Relaxed structures: R-3 In6WO12(12-3-1) on R-3c CaCO3(21-34)

1 cell of In6WO12(12-3-1) on 1 of CaCO3(21-34), with [1-10-1] along [01-1-1]; the film is strained by +2.9% and −2.5% in the plane and −0.1% along its normal. The learned potential PET-MAD placed the film on the substrate, for up to three pairs of terminations. DFT then relaxed up to 6 Å on each side of the interface, with the rest of the substrate held and the rest of the film rigid, and the same atoms of each slab alone.

The interface (24 C, 24 Ca, 42 In, 156 O and 7 W atoms), relaxed in r2SCAN+rVV10:
253
Lattice="6.2966 0 0 -2.316 12.6335 0 0 0 53.76" pbc="T T F"
O 5.558 1.211 7.279
O 3.095 11.657 7.72
C 5.293 0.246 8.03
O -0.434 5.554 7.99
Ca 4.723 3.158 8.24
O 2.553 2.552 8.447
C 4.794 6.094 8.464
Ca 3.456 9.509 8.534
O 3.789 5.338 8.662
O 4.698 7.37 8.774
O 1.774 7.773 9.079
O 4.814 0.524 9.249
O 1.342 9.907 9.332
Ca 1.597 5.5 9.482
C 2.13 2.404 9.629
C 1.156 8.702 9.722
Ca 0.555 11.99 9.669
O 1.651 1.254 10.017
O -1.481 10.791 9.95
O 5.449 3.271 10.399
O 2.126 3.391 10.463
O 0.519 8.438 10.808
O -0.321 5.361 10.887
C 4.209 10.596 11.05
Ca 5.955 1.086 11.169
C 5.404 4.263 11.214
Ca 4.797 7.344 11.169
O 3.643 9.438 11.213
O 2.721 6.337 11.524
O 1.009 11.522 11.904
O 4.135 11.478 11.979
O 3.877 1.05 12.275
O 4.875 4.126 12.373
Ca 2.798 3.109 12.665
C 2.228 6.231 12.695
Ca 1.659 9.387 12.664
C 1.055 12.563 12.677
O 0.766 1.998 13.033
O 1.73 5.12 13.081
O -0.905 7.198 13.427
O 2.244 7.26 13.475
O -0.392 9.338 13.82
O 0.572 12.46 13.868
C 0.253 1.904 14.214
Ca -0.326 5.062 14.214
C -0.905 8.221 14.214
Ca -1.484 11.379 14.214
O 6.037 0.787 14.608
O 2.757 10.299 14.56
O 0.253 2.927 15.001
O 3.402 2.865 14.953
O 3.915 5.005 15.347
O -1.418 8.127 15.395
Ca 3.981 0.73 15.741
C 3.402 3.888 15.741
Ca 2.823 7.046 15.741
C 2.244 10.205 15.741
O 0.766 5.966 16.086
O 1.73 9.088 16.134
O -0.905 11.166 16.48
O 2.244 11.228 16.528
O 1.924 0.673 16.873
O 2.888 3.794 16.921
Ca 0.832 2.714 17.267
C 0.253 5.872 17.267
Ca -0.326 9.03 17.267
C -0.905 12.189 17.267
O 5.073 1.633 17.613
O -0.26 4.755 17.66
O 3.402 6.833 18.006
O 0.253 6.895 18.054
O 3.915 8.973 18.4
O -1.418 12.095 18.448
C 4.56 1.539 18.793
Ca 3.981 4.698 18.793
C 3.402 7.856 18.793
Ca 2.823 11.014 18.793
O 0.766 9.934 19.139
O 4.046 0.422 19.187
O 1.411 2.5 19.533
O 4.56 2.562 19.58
O 1.925 4.64 19.926
O 2.885 7.765 19.967
Ca 2.055 0.395 20.349
C 1.405 3.527 20.307
Ca 0.82 6.706 20.327
C 0.285 9.862 20.333
O 5.065 5.614 20.648
O -0.267 8.765 20.732
O 3.383 10.851 21.029
O 0.353 10.879 21.112
O 0 0.352 21.286
O 0.879 3.439 21.476
C 4.354 5.373 21.688
C 3.375 11.933 21.709
Ca 3.961 8.728 21.818
Ca 5.135 2.303 21.877
O 3.851 4.214 21.904
O 2.941 1.247 22.497
O 4.118 6.318 22.528
O 1.113 6.516 22.741
O 1.869 8.609 22.827
O 2.751 12.018 22.822
Ca 1.994 4.361 23.336
C 1.54 7.55 23.444
O -1.371 10.39 23.48
Ca 1.012 10.724 23.453
C 2.672 1.271 23.752
O -0.379 4.058 23.87
O 4.512 8.299 24.073
O 5.483 1.926 24.23
Ca -0.671 6.304 24.3
C -1.205 9.4 24.279
O 2.447 0.14 24.373
O 2.615 2.385 24.386
C 5.506 3.128 24.652
O 1.491 7.448 24.717
Ca 3.987 12.418 24.745
O -0.324 9.543 25.221
O 2.535 10.427 25.217
O 1.908 4.926 25.64
O 5.101 3.436 25.844
O 4.813 6.677 26.334
O 0.937 1.344 26.402
In 2.083 3.196 26.702
In 2.701 6.615 26.688
O -1.71 11.232 26.746
O 2.23 12.475 26.701
In 0.122 12.573 26.941
W 2.888 10.512 26.968
In -0.517 8.594 27.109
O 3.415 8.737 27.216
In 5.387 1.719 27.299
In -0.623 5.256 27.539
O 1.017 10.214 27.526
O 0.885 6.952 27.703
O 3.321 1.977 27.765
O 0.354 3.517 28.038
O 3.442 4.967 28.098
O 3.097 10.899 29.003
O -0.164 12.391 28.993
O -0.674 8.746 29.183
O 5.478 1.338 29.393
O -0.779 5.632 29.634
O 3.071 7.049 29.729
In 0.727 10.644 29.73
In 3.406 1.411 29.901
In 0.752 7.244 29.855
W 3.547 5.258 30.027
In 0.099 3.28 30.123
In 3.776 9.126 30.118
In -2.013 12.444 30.182
O 4.153 3.453 30.305
O 1.795 4.787 30.448
O 1.533 1.724 30.719
O 1.683 9.096 30.676
O -1.174 10.713 30.999
O 1.59 12.189 31.09
O 3.972 5.592 31.861
O 0.52 7.001 31.909
O 0.042 3.418 32.206
O 3.88 8.625 32.253
O 6.134 0.285 32.421
O 3.767 1.683 32.632
In 1.312 5.245 32.719
In 1.465 1.828 32.807
In 1.83 8.653 32.812
W 1.988 12.512 32.928
In 4.464 3.738 33.045
In 4.98 7.146 33.138
In -1.468 10.562 33.05
O 2.526 10.707 33.226
O 0.159 12.107 33.435
O 2.413 3.766 33.604
O -0.045 8.973 33.652
O -0.524 5.391 33.948
O 2.322 6.799 33.996
O 4.683 0.206 34.796
O 1.231 1.614 34.844
O -1.563 10.665 35.141
O 4.591 3.238 35.188
O 4.529 7.532 35.356
O 2.162 8.93 35.567
In 2.54 3.266 35.747
In -0.14 9.075 35.742
In -0.293 12.492 35.654
W 2.699 7.126 35.864
In -0.757 5.176 35.985
In 2.859 10.985 35.98
In 5.691 1.759 36.073
O 3.236 5.321 36.161
O 0.87 6.72 36.37
O 0.808 11.013 36.539
O 0.666 3.587 36.587
O 0.187 0.004 36.883
O 3.033 1.412 36.931
O 3.077 7.453 37.731
O -0.375 8.861 37.779
O -0.852 5.278 38.076
O 2.985 10.485 38.123
O 5.24 2.146 38.291
O 2.873 3.544 38.502
In 0.418 7.106 38.589
In 0.57 3.688 38.678
In 0.935 10.513 38.682
W 3.41 1.739 38.799
In 3.569 5.599 38.915
In 3.934 12.423 38.92
In 4.086 9.006 39.008
O 1.631 12.568 39.096
O 1.581 1.334 39.305
O 1.519 5.627 39.474
O -0.939 10.834 39.522
O 4.879 7.251 39.819
O 1.427 8.659 39.866
O 3.831 2.038 40.633
O 0.272 3.508 40.714
O 3.712 5.154 41.038
O 3.864 12.504 41.036
O 3.586 9.498 41.315
O 1.241 10.842 41.385
In 1.143 1.82 41.508
In -0.966 10.964 41.633
In 1.674 5.077 41.666
W 1.804 9.025 41.698
In 4.684 6.965 41.833
In 4.306 0.224 41.86
In 4.639 3.587 42.008
O 2.319 7.255 42.054
O -0.121 8.638 42.183
O 2.232 0.315 42.356
O -0.222 5.442 42.429
O 5.586 1.84 42.738
O 2.389 3.282 42.711
O 1.97 9.427 43.602
O -1.027 10.8 43.781
O 4.485 7.039 43.937
O 2.078 5.461 44.137
O 1.936 12.328 44.094
O 4.549 3.987 44.296
In -0.626 8.796 44.362
In 2.216 0.149 44.457
In -0.245 5.507 44.51
In 2.574 7.574 44.613
In 3.32 10.951 44.708
In 5.376 1.855 44.794
W 2.548 3.777 44.914
O 3.215 1.938 45.135
O 0.757 3.309 45.135
O 0.336 0.234 45.349
O 0.587 7.362 45.261
O 3.849 9.137 45.544
O 2.965 4.414 46.448

The strained slab of R-3 In6WO12(12-3-1) alone (42 In, 84 O and 7 W atoms), relaxed in r2SCAN+rVV10:
133
Lattice="6.2966 0 0 -2.316 12.6335 0 0 0 34.56" pbc="T T F"
O 2.442 9.812 6.732
O 1.551 5.113 7.607
O 1.08 1.381 7.806
O 4.814 6.882 7.892
O -1.664 10.972 8.023
O 2.175 12.314 8.023
W 2.854 10.477 8.259
In 2.073 3.293 8.43
In 0.021 12.397 8.357
In 2.827 6.677 8.54
In -0.646 8.733 8.644
In 5.498 1.465 8.694
In -0.267 5.452 8.787
O 0.846 10.259 8.864
O 3.334 8.791 9.037
O 3.468 1.937 9.056
O 0.918 7.208 9.217
O 0.131 3.449 9.369
O 3.419 4.825 9.55
O 3.003 10.97 10.439
O -0.191 12.414 10.409
O -0.676 8.802 10.72
O 5.481 1.306 10.793
O -0.774 5.61 10.959
O 3.079 6.993 11.099
In 0.749 10.662 11.15
In 3.41 1.397 11.29
In 0.716 7.28 11.318
W 3.593 5.22 11.45
In 0.072 3.292 11.515
In 3.725 9.167 11.484
In -2.04 12.436 11.64
O 4.161 3.409 11.767
O 1.809 4.751 11.847
O 1.536 1.75 12.115
O 1.687 9.094 12.113
O -1.171 10.744 12.432
O 1.561 12.21 12.513
O 3.97 5.59 13.281
O 0.518 6.998 13.33
O 0.04 3.415 13.626
O 3.878 8.623 13.673
O 6.132 0.283 13.842
O 3.765 1.681 14.053
In 1.31 5.243 14.14
In 1.463 1.825 14.228
In 1.828 8.65 14.233
W 1.986 12.51 14.349
In 4.462 3.736 14.465
In -1.47 10.56 14.471
In 4.978 7.144 14.559
O 2.523 10.705 14.646
O 0.157 12.105 14.856
O 2.412 3.764 15.025
O -0.047 8.971 15.072
O -0.526 5.388 15.369
O 2.32 6.797 15.417
O 4.681 0.203 16.216
O 1.229 1.612 16.265
O 4.589 3.236 16.608
O -1.565 10.662 16.561
O 4.527 7.53 16.777
O 2.16 8.928 16.988
In -0.295 12.49 17.075
In 2.538 3.264 17.168
In -0.142 9.072 17.163
W 2.697 7.123 17.284
In -0.759 5.173 17.406
In 2.857 10.983 17.401
In 5.689 1.757 17.494
O 3.234 5.319 17.581
O 0.868 6.718 17.791
O 0.664 3.585 18.007
O 0.806 11.011 17.96
O 0.185 0.002 18.304
O 3.031 1.41 18.352
O 3.075 7.45 19.151
O -0.377 8.859 19.2
O -0.854 5.276 19.497
O 2.983 10.483 19.543
O 5.238 2.143 19.712
O 2.871 3.542 19.923
In 0.416 7.104 20.01
In 0.569 3.686 20.098
In 0.933 10.511 20.103
W 3.408 1.737 20.219
In 3.567 5.597 20.335
In 3.932 12.421 20.341
In 4.084 9.004 20.429
O 1.629 12.566 20.516
O 1.578 1.332 20.726
O 1.517 5.625 20.895
O -0.941 10.832 20.942
O 4.877 7.249 21.239
O 1.425 8.657 21.287
O 3.829 2.036 22.053
O 0.27 3.506 22.135
O 3.71 5.152 22.459
O 3.862 12.502 22.456
O 3.584 9.496 22.735
O 1.239 10.84 22.805
In 1.141 1.818 22.929
In 1.672 5.075 23.087
W 1.802 9.023 23.119
In -0.968 10.962 23.054
In 4.303 0.221 23.28
In 4.682 6.963 23.253
In 4.637 3.584 23.428
O 2.317 7.253 23.474
O -0.123 8.636 23.603
O 2.229 0.312 23.777
O -0.224 5.44 23.85
O 2.387 3.28 24.131
O 5.584 1.838 24.159
O 1.968 9.425 25.023
O -1.029 10.797 25.201
O 4.483 7.037 25.358
O 1.934 12.326 25.515
O 2.076 5.459 25.557
O 4.547 3.985 25.717
In -0.628 8.793 25.783
In 2.214 0.147 25.878
In -0.247 5.505 25.93
In 2.572 7.572 26.033
In 3.318 10.949 26.128
In 5.374 1.853 26.214
W 2.546 3.774 26.335
O 3.212 1.936 26.555
O 0.755 3.307 26.555
O 0.585 7.359 26.682
O 0.334 0.232 26.769
O 3.847 9.134 26.965
O 2.963 4.412 27.868

The interface (24 C, 24 Ca, 42 In, 156 O and 7 W atoms), relaxed in r2SCAN+rVV10:
253
Lattice="6.2966 0 0 -2.316 12.6335 0 0 0 53.76" pbc="T T F"
O 5.558 1.211 7.335
O 3.095 11.657 7.775
O -0.434 5.554 8.046
C 5.293 0.246 8.086
Ca 4.723 3.158 8.296
O 2.553 2.552 8.503
C 4.794 6.094 8.52
Ca 3.456 9.509 8.59
O 3.789 5.338 8.717
O 4.698 7.37 8.83
O 1.774 7.773 9.135
O 4.814 0.524 9.305
O 1.342 9.907 9.388
Ca 1.597 5.5 9.538
C 2.13 2.404 9.685
Ca 0.555 11.99 9.725
C 1.156 8.702 9.777
O -1.481 10.791 10.006
O 1.651 1.254 10.073
O 5.449 3.271 10.455
O 2.126 3.391 10.519
O -0.321 5.361 10.943
O 0.519 8.438 10.863
C 4.209 10.596 11.106
Ca 5.955 1.086 11.225
Ca 4.797 7.344 11.225
C 5.404 4.263 11.27
O 3.643 9.438 11.269
O 2.721 6.337 11.579
O 1.009 11.522 11.96
O 4.135 11.478 12.035
O 3.877 1.05 12.331
O 4.875 4.126 12.428
Ca 2.798 3.109 12.721
Ca 1.659 9.387 12.719
C 1.055 12.563 12.733
C 2.228 6.231 12.751
O 0.766 1.998 13.089
O 1.73 5.12 13.137
O -0.905 7.198 13.483
O 2.244 7.26 13.531
O -0.392 9.338 13.876
O 0.572 12.46 13.924
C 0.253 1.904 14.27
Ca -0.326 5.062 14.27
C -0.905 8.221 14.27
Ca -1.484 11.379 14.27
O 2.757 10.299 14.616
O 6.037 0.787 14.663
O 3.402 2.865 15.009
O 0.253 2.927 15.057
O 3.915 5.005 15.403
O -1.418 8.127 15.451
Ca 3.981 0.73 15.796
C 3.402 3.888 15.796
Ca 2.823 7.046 15.796
C 2.244 10.205 15.796
O 0.766 5.966 16.142
O 1.73 9.088 16.19
O -0.905 11.166 16.536
O 2.244 11.228 16.584
O 1.924 0.673 16.929
O 2.888 3.794 16.977
Ca 0.832 2.714 17.323
C 0.253 5.872 17.323
Ca -0.326 9.03 17.323
C -0.905 12.189 17.323
O 5.073 1.633 17.668
O -0.26 4.755 17.716
O 3.402 6.833 18.062
O 0.253 6.895 18.11
O 3.915 8.973 18.456
O -1.418 12.095 18.503
C 4.56 1.539 18.849
Ca 3.981 4.698 18.849
C 3.402 7.856 18.849
Ca 2.823 11.014 18.849
O 4.046 0.422 19.243
O 0.766 9.934 19.195
O 1.411 2.5 19.588
O 4.56 2.562 19.636
O 1.925 4.64 19.982
O 2.883 7.763 20.014
Ca 1.978 0.334 20.406
C 1.411 3.526 20.377
C 0.245 9.796 20.357
Ca 0.873 6.656 20.476
O 5.077 5.616 20.716
O -0.265 8.663 20.692
O 0.21 10.779 21.185
O 3.348 10.904 21.165
O 0.895 3.444 21.55
O -0.013 0.331 21.732
Ca 5.097 2.339 21.817
C 4.461 5.508 21.84
Ca 4.021 8.727 21.785
C 3.371 11.854 22.032
O 3.928 4.387 22.171
O 3.043 1.224 22.293
O 1.927 8.47 22.525
O 4.381 6.525 22.626
O 1.214 6.415 23.042
O 2.826 11.721 23.185
C 1.362 7.664 23.349
C 2.363 0.975 23.358
Ca 0.827 10.4 23.444
Ca 2.033 4.123 23.581
O -1.437 9.555 23.776
O -0.149 12.402 23.768
O 1.781 1.908 24.013
O 5.116 2.385 24.064
O -0.141 4.305 24.415
O 0.856 8.143 24.417
C 5.122 3.564 24.536
Ca -0.78 6.517 24.662
Ca 0.082 0.436 24.83
C 4.342 9.47 24.947
O 4.049 4.078 25.107
O 4.059 8.308 25.423
O 4.112 10.576 25.591
O 4.874 1.59 26.583
O -0.758 6.057 26.822
O 1.605 3.275 26.891
O 1.347 10.677 26.918
O 1.726 7.512 26.984
O 1.491 0.073 27.083
In 3.766 3.485 27.274
In 3.548 0.203 27.526
In 4.032 7.296 27.528
O -0.633 9.017 27.457
In 0.814 5.075 27.721
W 1.176 9.04 27.716
In -1.87 10.884 27.716
In 0.361 1.773 27.854
O 3.002 5.332 28.094
O 3.116 9.273 28.278
O 3.067 12.411 28.445
O -0.646 3.578 28.557
O 3.196 1.994 28.769
O 0.938 8.798 29.55
O 4.313 7.222 29.608
O 0.894 5.611 29.849
O -1.503 10.821 29.83
O 0.808 1.511 30.05
O 0.781 12.532 30.218
In 2.984 5.567 30.3
In 3.487 8.984 30.424
In 3.432 12.405 30.465
W 2.803 1.72 30.586
In -0.081 3.605 30.63
O 2.241 3.531 30.809
In -0.223 7.006 30.836
In 0.304 10.502 30.782
O 4.576 2.086 31.128
O 4.805 5.2 31.295
O 2.39 10.517 31.263
O 2.447 7.408 31.647
O -0.952 8.817 31.6
O 2.411 1.359 32.449
O 3.547 12.584 32.498
O 0.045 3.534 32.794
O 0.187 10.96 32.841
O 0.249 6.666 33.01
O 2.616 5.268 33.221
In 5.071 1.706 33.307
In 4.918 5.124 33.396
In 2.238 10.932 33.401
W 2.079 7.073 33.517
In 1.919 3.213 33.633
In -0.762 9.023 33.639
In -0.913 12.439 33.727
O 1.542 8.877 33.814
O 3.908 7.478 34.023
O 3.97 3.185 34.193
O 4.112 10.611 34.24
O 0.61 1.561 34.537
O 4.061 0.153 34.584
O 5.153 5.337 35.433
O 1.701 6.746 35.384
O -0.666 8.92 35.729
O 1.793 3.713 35.776
O -0.462 12.053 35.945
In 4.36 7.093 36.243
O 1.905 10.654 36.156
In 3.843 3.685 36.336
In 4.207 10.51 36.331
W 1.368 12.459 36.452
In 0.844 1.776 36.574
In 1.208 8.6 36.568
O 3.147 1.63 36.749
In 0.692 5.192 36.662
O 5.513 0.231 36.958
O 3.259 8.572 37.127
O -0.58 3.364 37.175
O 3.35 5.539 37.52
O -0.101 6.947 37.472
O 0.99 12.132 38.319
O -1.855 10.724 38.368
O 0.939 1.673 38.664
O 1.082 9.099 38.711
O 1.143 4.806 38.88
O 3.51 3.407 39.091
In 3.649 12.479 39.178
In -0.484 3.263 39.266
In 3.132 9.072 39.271
W 2.973 5.212 39.387
In 2.814 1.353 39.503
In 0.133 7.162 39.509
In -0.019 10.579 39.597
O 2.436 7.017 39.684
O 4.803 5.617 39.894
O 4.864 1.325 40.062
O -1.29 8.751 40.11
O -0.812 12.334 40.407
O 2.64 10.926 40.455
O -0.321 3.437 41.343
O 2.608 4.848 41.263
O 0.313 7.051 41.599
O 2.687 1.783 41.666
O 0.431 10.283 41.758
In -0.958 5.284 42.041
O 2.747 8.718 42.007
In 4.75 1.699 42.147
In -1.02 8.702 42.228
W 2.409 10.509 42.322
In -0.451 12.349 42.445
In 2.166 6.644 42.528
In 1.538 3.221 42.568
O 4.159 10.902 42.74
O 1.789 12.364 42.789
O 0.301 1.359 43.012
O 4.256 6.704 43.008
O 0.768 5.019 43.325
O 4.063 3.467 43.513
O 1.873 10.137 44.078
O -0.726 8.868 44.271
O -0.402 12.268 44.577
O 2.215 6.903 44.7
O 1.74 2.908 44.809
In 0.573 1.208 45.08
In 4.297 7.321 45.167
W 3.854 3.261 45.32
In 0.979 5.113 45.407
In 1.502 11.868 45.35
In 1.207 8.602 45.527
In -1.532 10.487 45.485
O 3.839 1.524 45.771
O 5.553 3.665 45.801
O 3.501 12.208 45.828
O -0.167 6.758 46.016
O 3.386 8.987 46.094
O 2.973 4.598 46.191
O 0.401 10.363 46.414

The strained slab of R-3 In6WO12(12-3-1) alone (42 In, 84 O and 7 W atoms), relaxed in r2SCAN+rVV10:
133
Lattice="6.2966 0 0 -2.316 12.6335 0 0 0 33.6" pbc="T T F"
O 4.744 1.97 6.839
O 1.833 7.704 7.087
O 1.673 3.333 7.202
O 1.88 10.889 7.214
O 5.22 5.668 7.257
O -0.435 9.472 7.268
O 1.641 0.057 7.489
In 3.656 0.407 7.773
In 3.835 3.658 7.761
W 1.28 9.274 7.788
In 0.373 1.789 7.861
In 3.914 7.13 7.914
In 0.731 5.016 8.087
In -1.828 11.015 8.095
O 3.391 9.199 8.433
O 2.83 5.37 8.566
O 5.513 0.045 8.698
O -0.527 3.463 8.977
O 3.214 2.092 9.164
O 0.967 9.127 9.574
O 4.28 7.212 9.984
O 0.806 5.618 10.235
O -1.577 10.905 10.205
O 0.908 1.386 10.489
O 0.964 12.539 10.541
In 3.522 9.044 10.696
In 2.876 5.6 10.772
In 3.241 12.515 10.806
W 2.689 1.73 10.921
In -0.169 3.555 11.022
In 0.286 10.581 11.102
O 2.259 3.55 11.22
In -0.314 6.956 11.248
O 4.611 2.027 11.504
O 2.364 10.465 11.615
O 4.741 5.184 11.669
O -0.901 8.837 11.905
O 2.418 7.427 11.989
O 2.408 1.351 12.802
O 3.544 12.576 12.85
O 0.041 3.526 13.147
O 0.184 10.952 13.194
O 0.245 6.658 13.362
O 2.612 5.26 13.573
In 5.067 1.698 13.66
In 4.915 5.115 13.748
In 2.234 10.924 13.753
W 2.075 7.065 13.869
In 1.916 3.205 13.986
In -0.765 9.014 13.991
In -0.917 12.431 14.079
O 1.538 8.869 14.167
O 3.905 7.47 14.376
O 3.966 3.177 14.545
O 4.108 10.603 14.592
O 4.058 0.144 14.937
O 0.606 1.553 14.889
O 1.697 6.737 15.737
O 5.149 5.329 15.785
O 1.789 3.705 16.129
O -0.67 8.912 16.082
O -0.465 12.045 16.297
O 1.902 10.646 16.508
In 4.357 7.084 16.595
In 3.839 3.677 16.688
In 4.204 10.502 16.683
W 1.364 12.451 16.804
In 0.84 1.767 16.926
In 1.205 8.591 16.921
In 0.688 5.184 17.014
O 3.143 1.622 17.102
O 5.51 0.223 17.311
O -0.583 3.356 17.528
O 3.255 8.563 17.48
O -0.104 6.939 17.824
O 3.347 5.531 17.872
O -1.858 10.716 18.72
O 0.986 12.124 18.672
O 0.935 1.665 19.017
O 1.078 9.091 19.064
O 1.14 4.798 19.232
O 3.507 3.399 19.443
In 3.646 12.471 19.53
In -0.488 3.255 19.618
In 3.129 9.063 19.623
W 2.97 5.204 19.739
In 2.81 1.344 19.856
In 0.129 7.154 19.861
In -0.022 10.57 19.949
O 2.433 7.009 20.037
O 4.799 5.609 20.246
O 4.861 1.316 20.415
O -1.294 8.743 20.463
O 2.636 10.917 20.807
O -0.815 12.325 20.759
O 2.604 4.84 21.615
O -0.324 3.429 21.696
O 2.684 1.775 22.019
O 0.31 7.043 21.952
O 0.428 10.275 22.111
In -0.961 5.276 22.393
O 2.743 8.709 22.359
In 4.747 1.69 22.499
In -1.024 8.694 22.581
W 2.405 10.501 22.674
In -0.454 12.341 22.797
In 1.535 3.213 22.921
In 2.162 6.636 22.881
O 4.155 10.894 23.093
O 1.785 12.355 23.142
O 0.297 1.351 23.365
O 4.252 6.696 23.361
O 0.765 5.011 23.678
O 4.059 3.459 23.866
O 1.869 10.128 24.43
O -0.73 8.86 24.624
O -0.405 12.259 24.929
O 2.212 6.894 25.053
O 1.736 2.9 25.161
In 0.569 1.2 25.432
In 4.293 7.313 25.52
W 3.851 3.253 25.672
In 1.498 11.86 25.703
In 0.975 5.105 25.76
In -1.536 10.479 25.837
In 1.203 8.594 25.879
O 3.835 1.516 26.123
O 5.549 3.657 26.154
O 3.498 12.2 26.181
O -0.171 6.75 26.369
O 3.383 8.978 26.447
O 2.969 4.59 26.543
O 0.398 10.355 26.766
